Relaxed crystal structures

Sr2NiGa (R3m), relaxed in r2SCAN:
{"group": "R3m", "cell": {"a": 4.243, "c": 24.583}, "sites": [["Sr", "3a", 0, 0, 0], ["Sr", "3a", 0, 0, 0.1692], ["Ni", "3a", 0, 0, 0.4179], ["Ga", "3a", 0, 0, 0.7513]]}

Sr2NiGa (Amm2), relaxed in r2SCAN:
{"group": "Amm2", "cell": {"a": 4.308, "b": 4.747, "c": 11.21}, "sites": [["Sr", "2a", 0, 0, 0.14], ["Sr", "2b", 0.5, 0, 0.8538], ["Ni", "2a", 0, 0, 0.4568], ["Ga", "2b", 0.5, 0, 0.5442]]}

Ca2NiGa (R3m), relaxed in r2SCAN:
{"group": "R3m", "cell": {"a": 4.14, "c": 22.055}, "sites": [["Ca", "3a", 0, 0, 0], ["Ca", "3a", 0, 0, 0.1721], ["Ni", "3a", 0, 0, 0.4192], ["Ga", "3a", 0, 0, 0.7528]]}
